Relaxed structures from a DFT study of these cases:
- solid Ga(tBu-dad)I2; molecular crystal, 2 formula units per primitive cell
- gaseous Ga(tBu-dad)I2; 2 formula units per primitive cell

They can include metastable forms, forms that only their symmetry keeps from distorting, and reference structures, such as a clean host or a free molecule. Many lattices were held, and may come from another functional.

The crystal (GaC10H20N2I2, net moment 2 μB), relaxed in rev-vdW-DF2 with the lattice free:
{"group": "P2_1", "cell": {"a": 7.659, "b": 10.707, "c": 10.415, "beta": 108.06}, "sites": [["C", "2a", 0.105, 0.7525, 0.8743], ["C", "2a", 0.1539, 0.3681, 0.5393], ["C", "2a", 0.1543, 0.1324, 0.5398], ["C", "2a", 0.2739, 0.2503, 0.5743], ["C", "2a", 0.2869, 0.25, 0.8134], ["C", "2a", 0.3049, 0.7488, 0.8747], ["C", "2a", 0.3392, 0.6283, 0.8061], ["C", "2a", 0.3449, 0.8641, 0.8003], ["C", "2a", 0.3912, 0.2499, 0.9511], ["C", "2a", 0.4125, 0.2503, 0.4951], ["Ga", "2a", 0.3615, 0.7508, 0.1842], ["H", "2a", 0.0127, 0.751, 0.7695], ["H", "2a", 0.0527, 0.1292, 0.595], ["H", "2a", 0.0532, 0.3718, 0.5951], ["H", "2a", 0.0721, 0.6707, 0.9269], ["H", "2a", 0.0763, 0.8382, 0.9227], ["H", "2a", 0.0782, 0.3696, 0.4305], ["H", "2a", 0.0795, 0.1301, 0.4309], ["H", "2a", 0.1369, 0.2496, 0.7837], ["H", "2a", 0.24, 0.4526, 0.5629], ["H", "2a", 0.2404, 0.048, 0.5647], ["H", "2a", 0.2491, 0.6262, 0.7006], ["H", "2a", 0.2546, 0.8633, 0.6948], ["H", "2a", 0.3092, 0.5453, 0.8586], ["H", "2a", 0.3191, 0.9508, 0.8487], ["H", "2a", 0.323, 0.2491, 0.0291], ["H", "2a", 0.3389, 0.2502, 0.3859], ["H", "2a", 0.4822, 0.6217, 0.805], ["H", "2a", 0.4879, 0.8656, 0.7987], ["H", "2a", 0.4997, 0.8341, 0.4821], ["H", "2a", 0.4997, 0.6664, 0.482], ["I", "2a", 0.193, 0.9482, 0.2178], ["I", "2a", 0.1938, 0.5532, 0.218], ["N", "2a", 0.3761, 0.2506, 0.7211], ["N", "2a", 0.4252, 0.7506, 0.0171]]}

A free molecule (10 C, 1 Ga, 20 H, 2 I and 2 N atoms, net moment 1 μB), relaxed in rev-vdW-DF2:
35
pbc="F F F"
H 0.318 -0.099 2.521
H 1.62 -1.656 1.051
H -2.857 3.355 1.321
H -2.875 2.094 0.064
H -1.542 3.284 0.12
H 0.023 1.989 3.301
H -1.143 3.321 3.153
H 0.19 3.171 1.973
H -1.899 0.259 3.216
H -3.074 1.592 3.105
H -3.06 0.309 1.86
H 1.702 -1.996 -3.78
H 1.651 -0.294 -3.246
H 0.151 -1.265 -3.305
H 3.4 -0.759 -1.457
H 3.49 -2.426 -2.092
H 3.22 -2.156 -0.358
H -0.211 -3.148 -1.637
H 1.343 -3.88 -2.134
H 1.034 -3.527 -0.414
I -2.689 -0.362 -2.037
I 0.447 2.585 -2.313
C 0.215 -0.045 1.435
C 0.948 -0.917 0.61
N -0.608 0.839 0.858
N 0.796 -0.819 -0.717
C -2.222 2.675 0.734
C -0.534 2.606 2.581
C -2.426 0.925 2.516
C 1.228 -1.296 -3.077
C 2.985 -1.774 -1.363
C 0.872 -3.165 -1.441
C -1.441 1.756 1.676
C 1.473 -1.763 -1.64
Ga -0.525 0.585 -1.085

A free molecule (10 C, 1 Ga, 20 H, 2 I and 2 N atoms, net moment 1 μB), relaxed in rev-vdW-DF2:
35
pbc="F F F"
H -0.531 -0.713 2.385
H 0.747 -2.265 0.888
H -0.731 1.049 3.678
H -1.366 2.707 3.646
H 0.245 2.36 2.956
H -3.289 0.958 0.878
H -3.478 1.817 2.434
H -2.796 0.171 2.403
H -1.976 2.933 -0.037
H -2.155 3.767 1.525
H -0.53 3.524 0.832
H 2.272 -1.611 -3.661
H 2.477 -0.128 -2.69
H 0.88 -0.537 -3.383
H 2.551 -2.937 -0.167
H 3.408 -1.482 -0.749
H 3.272 -2.928 -1.788
H -0.44 -2.503 -2.459
H 0.959 -3.573 -2.764
H 0.228 -3.503 -1.14
I -1.888 0.973 -2.62
I 1.815 2.726 -1.277
C -0.256 -0.401 1.375
C 0.461 -1.272 0.535
N -0.595 0.805 0.904
N 0.773 -0.856 -0.699
C -0.777 1.97 3.078
C -2.833 1.13 1.865
C -1.523 3.068 0.958
C 1.789 -0.955 -2.922
C 2.745 -2.308 -1.048
C 0.488 -2.905 -2.027
C -1.428 1.735 1.705
C 1.448 -1.758 -1.664
Ga 0.037 0.946 -0.949
